Relaxed surfaces of Ta2C6Ti7As2Sn2 (P2/m)

Miller indices refer to the conventional cell with roughly a = 5.4 Å, b = 3.2 Å, c = 30.3 Å, beta = 89.6°. A slab's termination, or an adsorbate's site, needn't be the most stable one. Unless it was free, the lattice is the bulk crystal's, which may come from another functional.

A (001) slab (4 As, 12 C, 4 Sn, 4 Ta and 14 Ti atoms), relaxed in r2SCAN:
38
Lattice="3.1681 0 0 0 5.4242 0 0 0 42.3043" pbc="T T F"
Sn 0 5.317 7.175
As 1.584 2.714 7.756
Ti 1.584 0.931 9.757
Ti 0 3.612 9.773
C 0 1.821 10.828
C 1.584 4.523 10.834
Ta 0 0.003 12.127
Ti 1.584 2.731 12.142
C 1.584 0.915 13.407
C 0 3.626 13.432
Ti 0 1.805 14.455
Ti 1.584 4.554 14.525
As 0 0.001 16.635
Sn 1.584 2.664 16.628
Ti 1.584 4.55 18.737
Ti 0 1.783 18.793
C 1.584 0.897 19.849
C 0 3.621 19.823
Ta 0 0 21.152
Ta 1.584 2.712 21.152
C 0 1.804 22.482
C 1.584 4.527 22.455
Ti 0 3.641 23.511
Ti 1.584 0.874 23.568
Sn 1.584 2.761 25.677
As 0 5.424 25.67
Ti 1.584 0.87 27.779
Ti 0 3.62 27.849
C 0 1.798 28.873
C 1.584 4.509 28.897
Ti 1.584 2.693 30.163
Ta 0 5.421 30.177
C 1.584 0.901 31.47
C 0 3.604 31.476
Ti 0 1.813 32.531
Ti 1.584 4.493 32.547
As 1.584 2.71 34.548
Sn 0 0.107 35.129

A (110) slab (16 As, 48 C, 16 Sn, 16 Ta and 56 Ti atoms), relaxed in r2SCAN with the first 76 atoms held:
152
Lattice="6.2816 0 0 0.2195 30.2766 0 0 0 28.771" pbc="T T F"
Ti 3.143 2.366 12.108
Ti 6.237 2.424 12.08
Ti 6.239 6.633 12.064
Ti 3.131 6.699 12.082
C 3.122 10.323 12.062
C 6.262 10.327 12.061
Ti 3.314 18.921 12.138
C 0.206 22.54 12.141
C 3.347 22.565 12.141
C 3.346 28.956 12.114
C 6.477 28.98 12.108
Ti 0.235 18.868 12.174
As 1.475 13.405 12.921
Ta 1.543 0.012 13.018
Ta 4.684 0.012 13.018
Sn 1.589 4.535 13.025
As 4.688 4.528 13.001
Ti 1.536 9.018 12.975
Ta 4.684 9.04 12.98
Sn 4.733 13.714 12.988
Sn 4.854 16.586 13.047
Sn 1.717 25.765 13.01
As 4.899 25.771 13.034
As 1.831 16.894 13.114
Ti 1.77 21.282 13.06
Ta 4.903 21.26 13.056
C 3.11 1.32 13.928
C 6.241 1.344 13.922
C 6.24 7.735 13.894
C 3.1 7.76 13.894
Ti 3.07 11.432 13.861
Ti 6.273 11.378 13.898
Ti 6.444 27.934 13.927
C 0.183 19.977 13.974
C 3.325 19.973 13.974
Ti 0.175 23.601 13.953
Ti 3.348 23.666 13.972
Ti 3.35 27.876 13.955
Ti 1.546 2.378 14.844
Ti 4.639 2.435 14.816
Ti 4.641 6.645 14.799
Ti 1.533 6.711 14.818
C 1.524 10.335 14.797
C 4.664 10.339 14.797
C 1.748 28.967 14.849
C 4.879 28.992 14.843
Ti 1.717 18.933 14.873
Ti 4.919 18.88 14.91
C 1.749 22.577 14.877
C 4.89 22.551 14.877
As 3.091 4.54 15.737
Ti 6.22 9.029 15.711
Ta 3.087 9.051 15.715
As 6.159 13.417 15.657
Sn 3.135 13.725 15.724
Sn 6.4 25.776 15.746
Ta 3.086 0.023 15.753
Ta 6.227 0.023 15.753
Sn 6.273 4.547 15.761
Sn 3.257 16.598 15.783
As 0.233 16.906 15.85
Ti 0.172 21.294 15.796
Ta 3.305 21.272 15.791
As 3.301 25.783 15.77
C 4.643 7.746 16.63
C 1.502 7.772 16.63
Ti 1.473 11.443 16.597
Ti 4.675 11.39 16.633
C 1.513 1.331 16.663
C 4.644 1.356 16.657
C 1.727 19.984 16.71
C 4.867 19.988 16.709
Ti 4.858 23.612 16.689
Ti 1.75 23.678 16.707
Ti 1.753 27.888 16.691
Ti 4.846 27.945 16.663
As 4.738 12.382 6.832
Sn 4.941 25.74 7.375
Sn 2.566 13.893 7.464
As 2.129 25.744 7.512
Ti 6.25 11.077 8.431
Ti 3.215 11.269 8.635
Ti 3.363 23.504 8.613
Ti 3.358 27.983 8.574
Ti 0.255 23.686 8.707
Ti 0.248 27.824 8.681
Sn 5.644 13.795 9.133
C 1.574 10.153 9.333
C 1.787 29.09 9.313
C 4.941 29.054 9.346
C 4.715 10.136 9.371
C 1.792 22.443 9.373
C 4.946 22.489 9.412
As 3.104 13.36 10.186
As 0.213 25.754 10.23
Sn 3.284 25.757 10.178
Ti 3.108 9.016 10.399
Ta 6.293 9.024 10.423
Ta 3.356 30.217 10.411
Ta 6.49 30.22 10.393
Ta 0.211 21.298 10.455
Ti 3.361 21.296 10.459
Ti 4.69 11.424 11.137
C 4.698 1.348 11.164
C 1.553 1.358 11.178
C 1.554 7.676 11.177
C 4.695 7.687 11.164
Ti 1.562 11.43 11.183
C 1.771 19.946 11.247
C 4.93 19.928 11.223
Ti 1.776 23.618 11.241
Ti 4.942 27.81 11.247
Ti 1.751 27.887 11.203
Ti 4.933 23.712 11.276
Ti 3.048 2.501 17.524
Ti 3.057 6.599 17.495
Ti 6.214 6.693 17.53
C 3.06 10.384 17.548
C 6.218 10.365 17.524
Ti 6.238 2.424 17.568
Ti 0.146 18.882 17.588
Ti 3.299 18.887 17.634
C 3.294 22.624 17.607
C 6.436 22.635 17.594
C 3.291 28.963 17.607
C 6.437 28.953 17.593
Ta 1.497 9.014 18.316
Ti 4.629 9.015 18.312
Ta 1.697 21.287 18.348
Ta 1.499 0.091 18.378
Ta 4.634 0.094 18.36
Ti 4.881 21.295 18.372
As 1.495 4.557 18.541
Sn 4.705 4.555 18.593
As 4.885 16.951 18.585
C 3.048 1.258 19.425
C 3.043 7.822 19.359
C 6.197 7.868 19.398
C 3.274 20.176 19.4
C 6.416 20.158 19.438
C 6.202 1.222 19.458
Sn 2.345 16.516 19.638
Ti 1.46 2.487 20.09
Ti 1.453 6.625 20.064
Ti 4.774 19.042 20.136
Ti 4.631 2.328 20.197
Ti 4.626 6.808 20.158
Ti 1.74 19.234 20.34
As 5.86 4.568 21.259
Sn 5.423 16.418 21.307
Sn 3.048 4.571 21.396
As 3.252 17.929 21.939

A (10-2) slab (12 As, 36 C, 12 Sn, 12 Ta and 42 Ti atoms), relaxed in r2SCAN with the first 79 atoms held:
114
Lattice="3.1681 0 0 0 32.2478 0 0 0 34.2437" pbc="T T F"
Ti 1.584 16.252 11.78
Sn 0 13.761 11.932
Ti 1.584 5.652 12.066
C 0 4.133 12.469
Sn 1.584 23.314 12.543
Ti 0 20.982 12.604
C 0 26.644 12.74
C 1.584 29.428 12.795
Ti 1.584 2.787 12.963
As 0 0.508 13.054
C 1.584 19.687 13.076
Ta 0 18.169 13.489
As 1.584 9.747 13.643
Ti 0 7.567 13.689
C 1.584 16.646 13.891
Ti 0 30.113 13.991
Ti 0 25.046 14.11
Ta 1.584 27.579 14.05
C 1.584 6.264 14.21
Ti 0 15.344 14.412
As 1.584 13.164 14.457
Ta 0 4.742 14.611
C 1.584 3.223 15.024
As 0 22.403 15.046
Ti 1.584 20.123 15.138
C 1.584 25.73 15.305
C 0 28.514 15.36
Ti 0 1.928 15.496
C 0 18.777 15.631
Sn 1.584 31.844 15.558
Ti 1.584 17.259 16.034
Sn 0 9.149 16.168
Ti 1.584 6.659 16.32
C 0 15.716 16.44
Ti 1.584 24.076 16.584
Ta 0 26.645 16.596
Ti 1.584 29.214 16.609
C 0 5.327 16.753
Ti 1.584 14.384 16.873
Sn 0 11.894 17.025
Ti 1.584 3.784 17.159
C 0 2.266 17.562
Sn 1.584 21.446 17.635
Ti 0 19.115 17.697
C 0 24.777 17.832
C 1.584 27.561 17.887
Ti 1.584 0.92 18.055
As 0 30.888 18.146
C 1.584 17.82 18.169
Ta 0 16.301 18.581
As 1.584 7.879 18.736
Ti 0 5.699 18.781
C 1.584 14.779 18.983
Ta 1.584 25.712 19.143
Ti 0 28.245 19.083
Ti 0 23.178 19.202
C 1.584 4.397 19.302
As 1.584 11.296 19.55
Ti 0 13.476 19.504
Ta 0 2.874 19.704
C 1.584 1.356 20.116
As 0 20.535 20.139
Ti 1.584 18.256 20.23
C 1.584 23.862 20.398
C 0 26.646 20.453
Ti 0 0.061 20.588
C 0 16.91 20.724
Sn 1.584 29.977 20.65
Ti 1.584 15.391 21.127
Sn 0 7.282 21.261
Ti 1.584 4.791 21.413
C 0 13.848 21.532
Ti 1.584 22.209 21.677
Ta 0 24.778 21.689
Ti 1.584 27.347 21.701
C 0 3.46 21.846
Ti 1.584 12.517 21.965
Sn 0 10.026 22.117
Ti 1.584 1.917 22.251
Sn 1.584 25.284 7.21
Ti 0 22.886 7.703
C 1.584 21.552 7.97
Ta 0 20.087 8.563
C 1.584 18.558 8.804
Ti 0 26.809 9.139
Ti 0 17.248 9.306
As 1.584 15.077 9.351
As 0 24.311 9.878
Ti 1.584 22.046 10.113
C 1.584 27.672 10.193
C 0 20.637 10.557
Ti 1.584 19.12 10.992
Sn 0 10.923 11.08
C 0 17.58 11.348
Ti 1.584 8.491 11.378
Ti 1.584 25.887 11.508
C 0 7.151 11.592
Ta 0 28.4 11.581
C 0 0.395 22.646
C 0 22.851 22.903
C 1.584 25.693 22.996
Ti 1.584 31.233 23.084
As 0 28.929 23.35
As 1.584 5.96 23.845
Ti 0 3.783 23.896
Ta 1.584 23.89 24.089
Ti 0 26.446 24.233
C 1.584 2.473 24.409
Ta 0 0.934 24.649
C 1.584 31.713 25.23
C 0 24.572 25.51
Ti 0 30.367 25.456
Ti 1.584 25.36 26.523
Sn 1.584 28.054 26.499

A (101) slab (8 As, 24 C, 8 Sn, 8 Ta and 28 Ti atoms), relaxed in r2SCAN with the first 37 atoms held:
76
Lattice="3.1681 0 0 0 30.7145 0 0 0 28.4451" pbc="T T F"
Sn 0 16.304 11.672
C 1.584 19.781 11.936
C 1.584 10.02 12.03
Ta 1.584 30.258 11.983
Sn 0 13.497 12.294
C 0 22.496 12.386
C 0 1.006 12.655
Ti 1.584 6.384 12.678
Sn 1.584 25.808 12.797
Ti 0 18.91 13.036
Ta 0 8.899 13.136
Ti 0 28.09 13.295
Ti 1.584 2.235 13.389
Ti 1.584 21.379 13.491
Ti 1.584 11.412 13.665
As 0 4.452 13.891
Ti 0 23.816 14.01
C 1.584 29.278 13.992
C 1.584 7.787 14.249
As 1.584 17.042 14.16
C 0 20.242 14.61
Ta 0 0 14.656
C 0 10.473 14.703
C 1.584 22.927 15.064
As 1.584 13.673 15.153
C 1.584 1.436 15.321
Ti 0 6.898 15.303
As 0 26.263 15.422
Ti 1.584 19.302 15.648
Ti 1.584 9.336 15.822
Ti 1.584 28.48 15.924
Ti 0 2.625 16.018
Ta 0 21.815 16.177
Ti 0 11.804 16.277
Sn 1.584 4.907 16.516
Ti 1.584 24.331 16.635
C 0 29.708 16.658
Sn 1.584 24.814 7.183
Ti 0 27.097 8.094
Ti 1.584 10.272 8.518
C 1.584 28.364 8.571
Ti 0 22.983 8.804
C 0 9.371 9.384
As 1.584 12.559 9.441
Ta 0 29.69 9.406
C 1.584 21.963 9.702
C 1.584 0.476 9.91
As 0 25.319 9.987
Ti 0 1.638 10.64
Ti 1.584 8.401 10.645
Ti 1.584 27.513 10.612
Sn 1.584 4.075 10.914
Ti 0 10.907 10.956
Ta 0 20.992 10.95
Ti 1.584 23.482 11.301
C 0 28.797 11.307
C 0 7.276 11.614
C 0 8.219 16.904
Sn 0 17.22 16.929
Ta 1.584 0.488 17.225
C 1.584 20.7 17.268
C 1.584 10.905 17.374
Sn 0 14.447 17.625
C 0 23.473 17.705
Ti 1.584 7.202 18.001
C 0 1.804 18.1
Ta 0 9.714 18.344
Ti 0 19.802 18.345
Ti 1.584 3.097 18.544
Ti 1.584 22.308 18.666
As 0 5.325 19.543
C 1.584 8.736 19.609
As 1.584 18.162 19.863
C 0 21.345 19.919
Ti 0 7.682 20.381
Ti 1.584 20.443 20.789

A (10-1) slab (8 As, 24 C, 8 Sn, 8 Ta and 28 Ti atoms), relaxed in r2SCAN with the first 38 atoms held:
76
Lattice="3.1681 0 0 0 30.8042 0 0 0 28.597" pbc="T T F"
Ti 1.584 1.536 11.956
C 0 6.919 12.02
Ti 1.584 23.131 12.008
Ti 0 18.297 12.082
As 1.584 12.65 12.249
Ta 0 29.804 12.368
As 1.584 16.154 12.488
Ti 1.584 5.674 12.729
Ti 0 10.508 12.655
C 0 21.885 12.717
Ti 1.584 27.269 12.781
As 0 3.441 13.196
C 1.584 9.309 13.384
Ti 1.584 20.454 13.366
C 1.584 0.117 13.49
C 0 28.166 13.896
Ta 0 7.874 14.032
C 0 18.999 14.021
Sn 1.584 24.849 14.252
Ti 0 0.989 14.557
C 1.584 6.444 14.69
Ti 1.584 17.757 14.668
Ti 0 22.559 14.699
Sn 0 12.478 14.839
Ta 1.584 29.304 15.034
Sn 0 15.327 15.23
Ti 0 5.245 15.369
Ti 1.584 10.047 15.4
C 1.584 21.36 15.378
Ti 0 26.816 15.512
Sn 1.584 2.956 15.816
C 0 8.805 16.048
Ta 0 19.931 16.036
C 0 30.443 16.172
C 1.584 27.688 16.578
Ti 1.584 7.351 16.702
C 1.584 18.495 16.684
As 0 24.364 16.872
Ti 1.584 28.409 7.71
Sn 1.584 25.751 8.185
C 0 29.362 8.571
Ti 0 23.617 9.576
Ta 1.584 30.278 9.856
C 1.584 22.312 9.992
Ti 0 27.727 10.141
Ti 1.584 10.934 10.353
C 0 9.712 10.671
C 0 0.697 10.849
Ta 0 20.966 10.832
C 1.584 28.688 11.233
C 1.584 19.496 11.336
As 0 25.423 11.404
Ti 1.584 8.321 11.504
Ti 1.584 0.586 17.271
C 0 5.907 17.348
Ti 1.584 22.15 17.325
Ti 0 17.3 17.352
Ta 0 28.9 17.601
As 1.584 11.617 17.722
As 1.584 15.145 17.883
Ti 1.584 4.59 18.017
C 0 20.946 18.046
Ti 0 9.431 18.059
As 0 2.4 18.622
Ti 1.584 19.498 18.56
C 1.584 8.226 18.751
C 1.584 29.84 18.857
Ta 0 6.761 19.237
C 0 18.129 19.341
Ti 0 0.055 19.755
Ti 1.584 16.899 19.812
C 1.584 5.413 20.062
Sn 0 11.647 20.193
Sn 0 14.573 20.448
Ti 0 4.148 20.543
Sn 1.584 1.865 21.417

A (100) slab (8 As, 24 C, 8 Sn, 8 Ta and 28 Ti atoms), relaxed in r2SCAN with the first 45 atoms held:
76
Lattice="3.1681 0 0 0 30.2774 0 0 0 29.2801" pbc="T T F"
Ta 0 0 11.835
Sn 0 16.575 11.777
Ta 0 21.249 11.76
As 0 25.761 11.802
As 0 4.517 11.867
Ta 0 9.028 11.91
Sn 0 13.702 11.893
C 1.584 1.297 12.743
C 1.584 19.951 12.651
Ti 1.584 23.645 12.655
Ti 1.584 27.854 12.688
C 1.584 7.737 12.809
Ti 1.584 11.408 12.874
Ti 0 2.343 13.639
Ti 0 18.899 13.579
C 0 22.543 13.573
C 0 28.934 13.627
Ti 0 6.676 13.689
C 0 10.3 13.73
As 1.584 16.862 14.356
Sn 1.584 4.501 14.532
Ti 1.584 21.249 14.463
Ta 1.584 30.255 14.547
Ti 1.584 8.983 14.631
Sn 1.584 25.731 14.562
As 1.584 13.37 14.738
C 0 19.932 15.364
Ti 0 23.556 15.405
C 0 1.298 15.466
C 0 7.689 15.521
Ti 0 11.332 15.514
Ti 0 27.889 15.455
Ti 1.584 18.824 16.22
C 1.584 22.495 16.285
Ti 1.584 2.378 16.406
Ti 1.584 6.587 16.439
C 1.584 10.281 16.443
C 1.584 28.935 16.351
Sn 0 16.53 17.201
Ta 0 21.204 17.184
As 0 25.715 17.226
As 0 4.471 17.291
Ta 0 8.982 17.334
Sn 0 13.657 17.317
Ta 0 30.232 17.259
Ti 1.584 11.16 7.614
C 0 10.117 8.307
As 1.584 13.257 8.91
Sn 1.584 25.782 8.921
Ti 1.584 8.946 9.381
C 0 7.639 10.126
Ti 0 11.373 10.12
Ti 0 23.681 10.138
Ti 0 27.874 10.187
C 1.584 22.457 10.773
C 1.584 29.091 10.824
C 1.584 10.305 11.03
Ti 1.584 6.589 11.05
C 1.584 19.922 18.062
Ti 1.584 23.63 18.067
Ti 1.584 27.804 18.13
C 1.584 1.268 18.173
C 1.584 7.768 18.317
Ti 0 6.52 18.907
Ti 0 18.855 18.97
C 0 22.588 18.972
Ti 0 2.421 19.062
C 0 28.834 19.061
Ti 1.584 21.274 19.716
Ta 1.584 30.224 19.808
As 1.584 16.967 20.171
Sn 1.584 4.673 20.617
C 0 20.105 20.784
C 0 1.081 20.902
Ti 1.584 19.06 21.477
Ti 1.584 2.162 21.59
